Relaxed surfaces of W5N6 (P63/mcm)

Miller indices refer to the conventional cell with roughly a = 4.9 Å, c = 10.9 Å. A slab's termination, or an adsorbate's site, needn't be the most stable one. Unless it was free, the lattice is the bulk crystal's, which may come from another functional.

A (10-11) slab (36 N and 30 W atoms), relaxed in r2SCAN with the first 24 atoms held:
66
Lattice="4.8905 0 0 2.4453 11.9779 0 0 0 26.8462" pbc="T T F"
N 4.061 11.366 11.332
N 3.275 8.097 11.553
W 3.244 0.633 11.746
N 5.677 5.136 11.969
W 4.891 9.482 12.103
N 1.616 1.841 12.259
W 4.043 6.363 12.433
N 6.506 10.884 12.606
W 4.891 3.243 12.763
N 5.677 7.59 12.896
W 0.799 0.114 13.119
N 3.275 4.628 13.313
N 4.061 1.36 13.534
W 1.646 5.873 13.727
N 4.104 10.376 13.95
W 2.445 2.744 14.083
N 3.275 7.082 14.24
W 5.738 11.603 14.414
N 5.72 4.146 14.587
W 4.891 8.484 14.744
N 1.659 0.852 14.877
W 4.092 5.354 15.1
N 6.506 9.868 15.293
N 5.72 6.6 15.514
N 2.25 9.877 7.351
N 4.156 1.073 7.478
W 0.644 2.499 8.075
N 3.015 6.848 8.051
N 3.909 3.757 8.221
W 2.554 11.487 8.254
W 1.946 8.44 8.525
N 1.682 0.602 8.607
W 2.528 5.069 8.813
W 3.187 1.854 9.116
N 5.671 6.235 9.313
W 4.077 7.506 9.735
N 1.6 2.929 9.809
W 5.094 4.361 9.969
N 6.546 11.903 9.962
N 5.738 8.688 10.232
W 0.853 1.164 10.481
N 3.311 5.693 10.563
W 2.579 9.919 10.798
N 4.1 2.396 10.975
W 1.637 6.882 11.108
W 3.253 11.083 15.739
N 3.236 3.592 15.871
W 2.312 8.046 16.048
N 4.025 0.295 16.283
W 1.593 4.823 16.365
N 4.043 9.278 16.615
W 2.242 1.626 16.878
N 3.235 6.062 16.884
N 0.845 3.059 17.037
W 5.704 10.459 17.111
N 4.11 11.731 17.533
W 4.149 4.134 17.73
W 4.808 0.919 18.034
N 5.654 5.385 18.239
W 2.944 9.525 18.321
N 3.427 2.231 18.625
W 2.336 6.478 18.592
W 1.802 3.489 18.771
N 6.766 11.118 18.795
N 3.18 4.915 19.369
N 2.641 8.089 19.495

A (11-24) slab (72 N and 60 W atoms), relaxed in r2SCAN with the first 48 atoms held:
132
Lattice="8.4706 0 0 0 14.8728 0 0 0 25.7925" pbc="T T F"
W 2.824 4.22 11.054
W 5.647 4.22 11.054
W 2.824 11.657 11.054
W 5.647 11.657 11.054
N 0 2.007 11.324
N 2.799 2.035 11.292
N 5.672 2.035 11.292
N 1.436 13.324 11.409
N 4.235 13.296 11.441
N 7.034 13.324 11.409
W 0 14.818 11.693
W 2.852 14.849 11.656
W 5.619 14.849 11.656
W 1.384 6.856 12.294
W 4.235 6.888 12.258
W 7.087 6.856 12.294
N 0 8.409 12.509
N 2.799 8.381 12.541
N 5.672 8.381 12.541
N 4.235 4.825 12.626
N 1.436 4.797 12.658
N 7.034 4.797 12.658
W 1.412 2.612 12.896
W 7.059 2.612 12.896
W 1.412 10.049 12.896
W 7.059 10.049 12.896
N 1.436 0.427 13.134
N 7.034 0.427 13.134
N 4.235 0.399 13.166
N 0 11.688 13.283
N 2.799 11.716 13.251
N 5.672 11.716 13.251
W 1.384 13.241 13.498
W 4.235 13.209 13.535
W 7.087 13.241 13.498
W 2.852 5.248 14.136
W 5.619 5.248 14.136
W 0 5.279 14.1
N 1.436 6.773 14.384
N 4.235 6.801 14.351
N 7.034 6.773 14.384
N 0 3.217 14.468
N 2.799 3.189 14.501
N 5.672 3.189 14.501
W 2.824 1.004 14.738
W 5.647 1.004 14.738
W 2.824 8.44 14.738
W 5.647 8.44 14.738
N 1.606 3.314 6.824
N 2.52 6.023 7.177
W 2.586 1.795 7.452
N 4.42 1.628 7.68
N 7.258 2.057 7.708
W 2.795 7.754 7.787
N 5.149 5.284 7.991
W 5.657 3.203 8.094
W 0.09 3.457 8.053
W 3.087 4.376 8.066
N 8.314 5.547 8.131
N 2.685 12.029 8.101
W 7.082 10.378 8.828
W 1.378 10.456 8.823
W 4.092 10.579 8.812
N 5.587 11.932 8.784
N 1.362 8.277 8.904
N 4.221 8.395 8.871
N 8.427 12.036 8.924
N 7.001 8.188 8.957
W 6.573 5.748 9.05
W 1.413 5.987 9.183
W 1.715 13.156 9.2
W 6.916 13.22 9.381
N 2.807 0.011 9.516
N 1.523 3.824 9.479
N 0.031 0.015 9.584
N 5.755 0.049 9.554
N 4.263 3.533 9.588
N 7.018 3.747 9.59
W 7.152 1.612 9.742
W 4.275 1.461 9.77
W 1.434 1.59 9.787
W 5.61 8.516 10.404
W 8.428 8.515 10.406
W 2.821 8.591 10.475
N 5.663 6.445 10.788
N 0.028 6.478 10.76
N 2.788 6.464 10.842
N 7.031 10.021 10.763
N 1.361 10.061 10.781
N 4.278 10.061 10.763
N 4.193 10.036 15.029
N 7.11 10.036 15.012
N 1.439 10.076 15.029
N 5.683 13.633 14.951
N 8.443 13.619 15.033
N 2.807 13.652 15.005
W 5.649 11.506 15.318
W 0.043 11.582 15.387
W 2.861 11.581 15.388
W 7.037 3.635 16.006
W 4.196 3.763 16.022
W 1.318 3.612 16.051
N 1.453 1.477 16.202
N 4.208 1.692 16.205
N 2.716 5.176 16.239
N 8.44 5.209 16.209
N 6.948 1.4 16.314
N 5.663 5.214 16.277
W 1.555 6.877 16.411
W 6.756 6.941 16.592
W 7.058 14.11 16.61
W 1.897 14.349 16.742
N 1.47 11.909 16.836
N 0.044 8.061 16.868
N 4.249 11.702 16.921
N 7.109 11.82 16.888
N 2.883 8.165 17.009
W 4.378 9.518 16.98
W 7.092 9.641 16.97
W 1.389 9.719 16.964
W 5.384 0.848 17.727
W 8.38 1.767 17.74
W 2.814 2.021 17.699
N 5.786 8.068 17.691
N 0.157 14.55 17.662
N 3.322 14.813 17.802
W 5.676 12.343 18.006
N 1.213 3.168 18.085
N 4.051 3.596 18.113
W 5.885 3.429 18.341
N 5.95 14.074 18.615
N 6.865 1.91 18.969

A (11-23) slab (60 N and 50 W atoms), relaxed in r2SCAN with the first 38 atoms held:
110
Lattice="8.4706 0 0 4.2353 13.392 0 0 0 24.9689" pbc="T T F"
N 4.235 11.051 10.596
W 5.619 12.619 10.596
W 8.471 12.592 10.636
W 11.322 12.619 10.596
N 2.799 4.139 10.925
N 5.672 4.139 10.925
N 8.471 4.163 10.89
W 2.824 2.008 11.462
W 5.647 2.008 11.462
N 4.235 13.245 12.033
N 7.034 13.269 11.998
N 9.907 13.269 11.998
W 4.235 4.816 12.287
W 7.087 4.789 12.327
W 9.854 4.789 12.327
N 8.471 6.357 12.327
N 2.799 6.334 12.362
N 5.672 6.334 12.362
W 7.059 8.034 12.484
W 9.882 8.034 12.484
N 5.672 9.735 12.606
N 8.471 9.711 12.642
N 11.269 9.735 12.606
W 7.087 11.279 12.641
W 9.854 11.279 12.641
W 4.235 11.253 12.682
N 4.235 2.823 12.935
N 1.436 2.8 12.971
N 7.034 2.8 12.971
W 1.412 0.669 13.507
W 7.059 0.669 13.507
N 5.672 11.929 14.043
N 11.269 11.929 14.043
N 8.471 11.906 14.079
W 8.471 3.476 14.333
W 2.852 3.45 14.373
W 5.619 3.45 14.373
N 4.235 5.018 14.372
N 2.8 2.655 7.945
W 2.837 4.579 7.876
N 5.683 2.62 8.023
N 11.298 9.322 8.113
N 5.612 9.284 8.15
N 8.437 9.473 8.249
N 8.439 2.716 8.369
W 4.209 7.833 8.355
W 7.095 7.777 8.385
W 9.831 7.828 8.386
N 5.72 12.524 8.425
N 11.264 12.477 8.39
N 8.463 12.429 8.474
W 5.641 0.623 8.59
W 8.434 0.585 8.637
W 2.819 0.734 8.555
W 6.864 10.702 8.576
W 10.107 10.776 8.571
N 4.208 5.673 8.731
N 9.901 5.664 8.719
N 7.03 5.518 8.843
W 6.776 3.328 9.197
W 1.433 3.24 9.535
N 1.473 1.214 10.017
N 4.219 1.183 10.027
N 6.997 1.224 10.017
W 5.619 6.109 10.209
W 8.457 6.131 10.208
W 2.831 6.169 10.254
N 4.247 7.705 10.354
N 7.014 7.666 10.351
N 9.889 7.712 10.364
W 5.6 9.354 10.492
W 11.355 9.364 10.477
N 7.031 11.095 10.545
N 9.908 11.087 10.553
N 7.034 4.982 14.416
N 9.91 4.973 14.424
W 2.871 6.715 14.477
W 5.586 6.705 14.492
N 4.224 8.364 14.615
N 7.053 8.357 14.605
N 9.927 8.402 14.617
W 5.64 9.9 14.715
W 8.484 9.937 14.761
W 11.323 9.96 14.76
N 8.487 1.494 14.942
N 2.762 1.463 14.952
N 5.709 1.453 14.952
W 7.038 12.829 15.434
W 10.165 12.74 15.772
N 9.911 10.55 16.126
N 4.262 10.395 16.238
N 7.04 10.405 16.25
W 4.272 2.092 16.332
W 1.417 1.942 16.414
W 7.064 2.054 16.379
W 6.834 5.292 16.398
W 10.077 5.366 16.393
N 2.751 3.545 16.544
N 8.478 3.639 16.494
N 5.677 3.591 16.579
W 4.262 8.236 16.614
W 7.11 8.241 16.583
W 9.846 8.291 16.584
N 8.502 13.353 16.6
N 8.504 6.595 16.72
N 2.859 6.784 16.819
N 7.023 0.057 16.946
N 5.643 6.747 16.855
N 1.435 0.021 17.023
W 5.633 11.489 17.093

A (10-13) slab (48 N and 40 W atoms), relaxed in r2SCAN with the first 36 atoms held:
88
Lattice="4.8905 0 0 2.4453 16.9403 0 0 0 25.6106" pbc="T T F"
N 4.061 7.318 10.671
W 3.293 9.263 10.704
N 4.061 11.208 10.738
W 4.891 13.233 10.938
N 5.677 15.277 11.121
W 4.092 0.242 11.19
N 3.275 2.171 11.238
N 1.616 6.296 11.572
W 5.689 8.225 11.62
N 1.659 10.13 11.688
W 2.445 12.174 11.872
N 0.829 1.149 12.139
N 3.275 14.2 12.071
W 4.043 16.145 12.105
W 4.891 3.175 12.338
N 4.104 5.219 12.522
W 3.244 7.124 12.59
N 4.061 9.053 12.638
N 5.72 13.178 12.972
W 6.537 15.107 13.02
N 3.232 0.072 13.089
W 2.445 2.116 13.272
N 1.616 4.141 13.472
W 5.738 6.086 13.506
N 1.616 8.031 13.539
W 2.445 10.057 13.739
N 3.232 12.101 13.922
W 4.092 14.006 13.991
N 3.275 15.935 14.039
N 4.061 3.119 14.373
W 3.244 5.048 14.421
N 4.104 6.954 14.489
W 4.891 8.998 14.673
N 5.72 11.023 14.872
W 6.488 12.968 14.906
N 5.72 14.913 14.94
N 3.179 3.158 7.396
N 3.304 6.826 7.496
N 6.564 14.669 7.834
W 4.03 4.978 7.889
N 1.824 10.781 7.876
W 2.783 8.559 7.961
N 0.752 1.546 8.281
W 5.822 12.816 8.259
W 2.523 16.314 8.317
W 1.58 3.49 8.455
N 0.911 5.502 8.515
N 4.208 9.552 8.682
W 3.395 11.542 8.836
N 4.046 13.446 8.901
W 4.941 15.274 9.075
N 3.258 0.408 9.242
W 4.012 2.392 9.203
W 2.448 6.336 9.542
N 3.202 4.32 9.584
N 1.686 8.401 9.654
W 5.757 10.348 9.727
N 6.606 12.281 9.953
W 1.621 1.351 10.186
N 3.262 16.338 10.172
N 0.685 3.222 10.309
W 4.826 5.276 10.518
W 2.51 0.014 15.093
N 1.76 2.069 15.302
W 0.824 3.94 15.424
N 1.629 5.893 15.439
N 3.175 9.95 15.657
W 4.024 11.883 15.884
N 4.134 0.97 16.026
N 3.205 13.83 15.957
W 2.442 15.895 16.069
W 3.323 2.899 16.407
N 4.078 4.883 16.369
W 4.84 6.957 16.536
N 5.735 8.785 16.709
W 6.386 10.689 16.774
N 5.573 12.679 16.929
N 3.98 16.729 17.095
W 0.865 1.801 17.155
N 1.693 3.744 17.329
W 2.368 5.917 17.293
W 3.959 9.415 17.351
W 2.107 13.672 17.65
W 3.306 0.313 17.721
N 3.067 11.449 17.735
N 3.217 7.562 17.776
N 6.477 15.405 18.115
N 4.156 2.132 18.215

A (11-25) slab (84 N and 70 W atoms), relaxed in r2SCAN with the first 60 atoms held:
154
Lattice="8.4706 0 0 4.2353 16.5836 0 0 0 26.3044" pbc="T T F"
N 8.471 6.014 10.94
N 2.799 1.587 10.956
N 5.672 1.587 10.956
N 8.471 1.556 10.985
W 2.824 3.785 10.962
W 5.647 3.785 10.962
N 2.799 5.982 10.969
N 5.672 5.982 10.969
W 4.235 16.048 11.122
W 7.087 16.084 11.089
W 9.854 16.084 11.089
N 4.235 9.589 11.222
N 7.034 9.558 11.251
N 9.907 9.558 11.251
W 5.647 11.175 11.788
W 11.294 11.175 11.788
N 7.034 12.793 12.326
N 9.907 12.793 12.326
N 4.235 12.761 12.355
W 4.235 6.302 12.455
W 7.087 6.266 12.488
W 9.854 6.266 12.488
W 1.412 1.982 12.614
W 7.059 1.982 12.614
N 1.436 4.18 12.621
N 4.235 4.211 12.592
N 7.034 4.18 12.621
N 8.471 16.336 12.637
N 5.672 16.368 12.608
N 11.269 16.368 12.608
W 5.619 14.281 12.741
W 11.322 14.281 12.741
W 8.471 14.246 12.774
N 2.799 7.755 12.903
N 5.672 7.755 12.903
N 8.471 7.786 12.874
W 7.059 9.372 13.44
W 9.882 9.372 13.44
N 5.672 10.99 13.978
N 8.471 10.959 14.007
N 11.269 10.99 13.978
W 2.852 4.464 14.14
W 5.619 4.464 14.14
W 8.471 4.499 14.107
N 8.471 2.408 14.244
W 2.824 0.179 14.266
W 5.647 0.179 14.266
N 2.799 2.377 14.273
N 5.672 2.377 14.273
N 4.235 14.534 14.289
N 7.034 14.565 14.26
N 9.907 14.565 14.26
W 4.235 12.443 14.426
W 7.087 12.479 14.393
W 9.854 12.479 14.393
N 4.235 5.983 14.526
N 7.034 5.952 14.555
N 9.907 5.952 14.555
W 2.824 7.57 15.093
W 5.647 7.57 15.093
N 4.297 2.152 7.34
N 1.319 2.121 7.417
N 2.829 5.411 7.578
N 5.659 5.385 7.561
N 2.823 9.736 7.637
N 5.646 9.723 7.633
N 8.472 9.9 7.643
W 5.473 7.337 7.736
W 5.594 11.856 7.729
W 8.469 11.896 7.731
W 11.35 11.854 7.73
W 2.99 7.3 7.772
W 5.652 3.378 7.863
N 7.057 13.389 7.881
N 9.879 13.391 7.882
W 2.785 3.437 8.029
W 8.459 3.357 8.012
N 4.234 13.563 8.051
N 8.448 5.416 8.185
W 5.854 14.672 8.666
W 11.105 14.652 8.659
N 4.218 16.327 8.999
N 7.001 16.379 8.966
N 9.95 16.396 8.966
W 4.235 9.928 9.14
W 7.075 9.884 9.11
W 9.866 9.885 9.11
W 6.82 5.642 9.216
W 4.252 1.281 9.323
W 1.581 5.593 9.285
N 4.246 7.844 9.286
N 7.027 7.761 9.33
N 9.922 7.756 9.323
W 1.367 1.306 9.351
W 7.079 1.308 9.407
N 4.31 3.398 9.428
N 6.998 3.439 9.44
N 1.381 3.414 9.539
N 5.697 11.377 9.645
N 11.244 11.379 9.647
N 8.469 11.396 9.658
W 7.108 12.931 10.184
W 9.834 12.93 10.186
N 8.471 14.548 10.717
N 5.663 14.608 10.668
N 11.276 14.608 10.67
W 8.471 8.11 10.797
W 2.841 8.083 10.852
W 5.633 8.082 10.856
N 7.046 9.121 15.524
N 4.206 9.169 15.453
N 9.936 9.156 15.571
N 1.47 0.543 15.816
N 6.99 0.564 15.828
W 4.229 2.721 15.759
W 7.059 2.661 15.801
N 4.152 0.613 15.894
W 1.364 2.61 15.865
N 5.679 12.77 15.902
N 11.269 12.764 15.899
N 8.465 12.652 15.978
W 11.114 14.926 16.015
W 5.87 14.954 15.996
W 5.63 10.621 16.089
W 8.47 10.568 16.076
W 2.85 10.651 16.118
N 5.691 4.16 16.218
N 8.461 4.189 16.205
N 2.79 4.14 16.276
W 1.5 5.809 16.769
N 4.237 15.171 17.031
N 5.773 6.951 17.147
W 5.58 0.144 17.288
W 6.974 5.377 17.288
N 8.5 6.995 17.252
W 4.278 8.476 17.298
W 2.762 0.266 17.432
W 8.428 0.627 17.371
N 2.833 7.054 17.356
W 7.116 8.575 17.422
W 9.836 8.642 17.476
N 4.255 10.527 17.552
N 7.047 10.704 17.614
W 7.239 12.913 17.624
N 9.895 14.793 17.648
N 9.877 10.742 17.674
W 9.567 12.856 17.656
N 6.997 14.877 17.696
N 1.39 1.876 18.029
W 3.011 3.027 18.01
W 5.768 2.842 18.187
N 6.881 1.202 18.476
N 4.175 1.461 18.534
N 6.639 4.542 18.812

A (30-34) slab (108 N and 90 W atoms), relaxed in r2SCAN with the first 78 atoms held:
198
Lattice="4.8905 0 0 0 37.6404 0 0 0 26.1222" pbc="T T F"
N 3.275 7.415 11.108
N 1.659 13.678 11.13
N 1.616 26.236 11.108
N 3.232 32.498 11.13
N 1.616 1.12 11.152
N 0.787 4.426 11.21
N 4.061 10.689 11.232
N 0.829 16.984 11.188
N 3.275 19.94 11.152
N 4.104 23.247 11.21
N 0.829 29.509 11.232
N 4.061 35.805 11.188
W 0 2.461 11.8
W 4.043 5.598 11.8
W 0 8.734 11.8
W 0.799 11.884 11.775
W 4.092 18.132 11.825
W 0 21.281 11.8
W 0.847 24.418 11.8
W 0 27.555 11.8
W 4.092 30.704 11.775
W 0.799 36.952 11.825
N 4.061 0.507 12.369
N 0.787 6.769 12.391
N 1.616 10.075 12.449
N 4.061 13.031 12.413
N 0.829 19.327 12.369
N 4.104 25.589 12.391
N 3.275 28.896 12.449
N 0.829 31.851 12.413
N 3.275 3.78 12.493
N 3.232 16.338 12.471
N 1.616 22.6 12.493
N 1.659 35.158 12.471
W 1.646 4.975 13.036
W 3.244 23.795 13.036
W 2.445 1.826 13.061
W 3.244 11.223 13.086
W 2.445 14.372 13.061
W 1.598 17.509 13.061
W 2.445 20.646 13.061
W 1.646 30.043 13.086
W 2.445 33.193 13.061
W 3.293 36.329 13.061
N 1.616 12.418 13.629
N 3.275 31.238 13.629
N 0.829 3.167 13.709
N 3.275 6.122 13.673
N 4.104 9.429 13.731
N 3.232 18.68 13.651
N 4.061 21.987 13.709
N 1.616 24.943 13.673
N 0.787 28.249 13.731
N 1.659 37.5 13.651
N 0.829 15.691 13.754
N 4.061 34.511 13.754
W 4.092 4.314 14.347
W 0 7.464 14.322
W 0.847 10.6 14.322
W 0 13.737 14.322
W 4.092 16.886 14.297
W 0.799 23.134 14.347
W 0 26.284 14.322
W 4.043 29.42 14.322
W 0 32.557 14.322
W 0.799 35.706 14.297
N 0.829 5.509 14.89
N 4.104 11.771 14.912
N 0.829 18.034 14.934
N 4.061 24.329 14.89
N 0.787 30.592 14.912
N 4.061 36.854 14.934
N 3.232 2.52 14.992
N 1.616 8.782 15.014
N 3.275 15.078 14.97
N 1.659 21.34 14.992
N 3.275 27.603 15.014
N 1.616 33.898 14.97
N 2.216 9.777 7.06
N 2.675 28.597 7.06
N 3.093 6.757 7.339
N 1.797 25.577 7.339
N 1.734 12.872 7.492
N 3.156 31.692 7.492
N 3.714 3.451 7.636
N 1.176 22.271 7.636
W 2.656 5.028 8.086
W 2.092 8.26 8.143
W 2.528 11.267 8.136
W 2.235 23.848 8.086
W 2.799 27.08 8.143
W 2.362 30.087 8.136
W 3.179 1.472 8.196
W 1.712 20.292 8.196
W 3.149 14.18 8.311
W 1.741 33 8.311
N 1.585 15.385 8.549
N 3.306 34.205 8.549
N 1.542 2.574 8.624
N 4.144 12.219 8.621
N 0.763 18.358 8.563
N 3.349 21.394 8.624
N 0.747 31.039 8.621
N 4.127 37.178 8.563
N 0.83 5.445 8.674
N 4.061 24.265 8.674
W 0.754 13.4 9.248
W 4.137 32.22 9.248
W 0.824 0.666 9.26
W 0.12 3.548 9.312
W 4.099 6.917 9.258
W 0.157 16.466 9.265
W 4.067 19.487 9.26
W 4.77 22.369 9.312
W 0.791 25.737 9.258
W 4.733 35.286 9.265
N 0.895 8.099 9.762
N 3.996 26.919 9.762
N 4.049 1.807 9.949
N 3.315 5.079 9.941
N 1.668 11.385 9.888
N 3.273 17.615 9.949
N 0.841 20.627 9.949
N 1.575 23.899 9.941
N 3.223 30.206 9.888
N 1.618 36.436 9.949
N 4.078 14.418 10.095
N 0.812 33.239 10.095
W 1.664 6.22 10.528
W 2.556 15.686 10.534
W 1.652 18.788 10.497
W 3.226 25.041 10.528
W 2.335 34.506 10.534
W 3.238 37.608 10.497
W 2.608 9.272 10.55
W 3.318 12.544 10.555
W 2.282 28.092 10.55
W 1.573 31.364 10.555
W 2.335 0.512 15.588
W 1.573 3.654 15.567
W 2.282 6.926 15.572
W 3.226 9.977 15.594
W 1.652 16.23 15.625
W 2.556 19.332 15.588
W 3.318 22.474 15.567
W 2.608 25.746 15.572
W 1.664 28.798 15.594
W 3.238 35.05 15.625
N 0.812 1.779 16.027
N 4.078 20.6 16.027
N 3.223 4.812 16.234
N 1.575 11.119 16.181
N 0.841 14.391 16.173
N 3.273 17.403 16.174
N 1.668 23.633 16.234
N 3.315 29.939 16.181
N 4.049 33.211 16.173
N 1.618 36.223 16.174
N 3.996 8.099 16.36
N 0.895 26.919 16.36
W 4.77 12.649 16.81
W 0.12 31.47 16.81
W 4.137 2.798 16.874
W 0.791 9.281 16.864
W 4.067 15.532 16.863
W 0.157 18.552 16.857
W 0.754 21.618 16.874
W 4.099 28.101 16.864
W 0.824 34.352 16.863
W 4.733 37.372 16.857
N 4.061 10.753 17.449
N 0.83 29.574 17.449
N 0.747 3.979 17.501
N 3.349 13.624 17.498
N 4.144 22.799 17.501
N 1.542 32.444 17.498
N 3.306 0.813 17.574
N 0.763 16.66 17.559
N 1.585 19.633 17.574
N 4.127 35.48 17.559
W 1.741 2.018 17.811
W 3.149 20.838 17.811
W 1.712 14.726 17.927
W 3.179 33.546 17.927
W 2.362 4.931 17.986
W 2.799 7.938 17.98
W 2.235 11.17 18.036
W 2.528 23.751 17.986
W 2.092 26.758 17.98
W 2.656 29.99 18.036
N 1.176 12.747 18.486
N 3.714 31.567 18.486
N 3.156 3.326 18.63
N 1.734 22.146 18.63
N 1.797 9.441 18.783
N 3.093 28.261 18.783
N 2.675 6.421 19.063
N 2.216 25.241 19.063

A (11-21) slab (60 N and 50 W atoms), relaxed in r2SCAN with the first 36 atoms held:
110
Lattice="8.4706 0 0 4.2353 11.4679 0 0 0 26.6851" pbc="T T F"
N 5.672 8.793 11.446
N 8.471 8.802 11.404
N 11.269 8.793 11.446
W 4.235 7.348 11.917
W 7.087 7.337 11.965
W 9.854 7.337 11.965
W 2.824 4.43 12.148
W 5.647 4.43 12.148
W 1.384 1.523 12.331
W 7.087 1.523 12.331
W 4.235 1.513 12.379
N 2.799 0.068 12.85
N 5.672 0.068 12.85
N 8.471 0.059 12.892
N 4.235 5.718 13.234
N 7.034 5.709 13.276
N 9.907 5.709 13.276
W 5.647 9.904 13.343
W 11.294 9.904 13.343
N 2.799 2.631 13.409
N 5.672 2.631 13.409
N 8.471 2.622 13.451
N 4.235 8.281 13.793
N 7.034 8.272 13.835
N 9.907 8.272 13.835
W 8.471 6.826 14.306
W 2.852 6.816 14.354
W 5.619 6.816 14.354
W 7.059 3.909 14.537
W 9.882 3.909 14.537
W 2.852 1.002 14.72
W 5.619 1.002 14.72
W 8.471 0.992 14.768
N 5.672 11.014 15.239
N 11.269 11.014 15.239
N 8.471 11.005 15.281
W 1.45 2.427 7.531
W 4.311 2.442 7.611
W 7.146 2.489 7.596
N 2.812 0.96 8.013
N 5.79 1.018 8.04
W 2.833 5.557 8.007
N 8.506 0.995 8.123
N 2.864 3.62 8.511
N 5.773 3.689 8.532
N 4.168 6.835 8.475
N 9.889 6.761 8.474
N 8.628 3.667 8.572
N 7.009 6.667 8.659
W 5.919 10.909 8.817
N 4.204 9.635 8.93
W 11.091 10.876 8.856
N 7.051 9.323 8.977
N 9.824 9.409 8.983
W 5.609 7.865 9.471
W 8.438 7.89 9.451
W 11.297 8.012 9.507
W 6.887 4.921 9.75
W 2.874 2.01 9.906
W 5.659 2.051 9.927
W 8.504 2.042 9.968
W 9.773 4.932 9.952
N 1.433 0.592 10.458
N 4.262 0.557 10.539
N 7.079 0.609 10.461
N 8.478 6.275 10.847
N 2.762 6.289 10.895
N 5.661 6.254 10.875
N 1.471 3.134 11.008
N 4.24 3.14 11.046
N 7.066 3.171 11.021
W 7.093 10.367 11.026
W 9.854 10.383 11.042
N 8.466 5.2 15.639
W 7.087 9.424 15.644
N 2.764 5.205 15.677
N 5.64 5.168 15.664
W 9.849 9.44 15.659
N 1.473 2.051 15.791
N 4.228 2.065 15.838
N 7.045 2.086 15.811
N 8.444 7.782 16.146
N 5.627 7.73 16.224
N 11.273 7.748 16.228
W 2.933 3.408 16.733
W 4.201 6.297 16.717
W 7.046 6.289 16.758
W 9.832 6.33 16.779
W 5.819 3.418 16.935
W 1.409 0.327 17.178
W 4.268 0.45 17.234
W 7.097 0.474 17.214
N 7.117 10.398 17.702
N 9.89 10.485 17.708
W 5.85 8.931 17.829
N 4.266 10.173 17.755
W 11.022 8.898 17.868
N 5.697 1.672 18.026
N 4.078 4.672 18.113
N 8.538 1.505 18.21
N 2.817 1.579 18.211
N 6.933 4.651 18.153
N 9.842 4.72 18.174
N 4.2 7.345 18.562
N 6.916 7.321 18.645
W 1.402 2.783 18.678
N 9.894 7.379 18.672
W 5.56 5.85 19.089
W 8.395 5.897 19.074
W 2.786 5.912 19.154
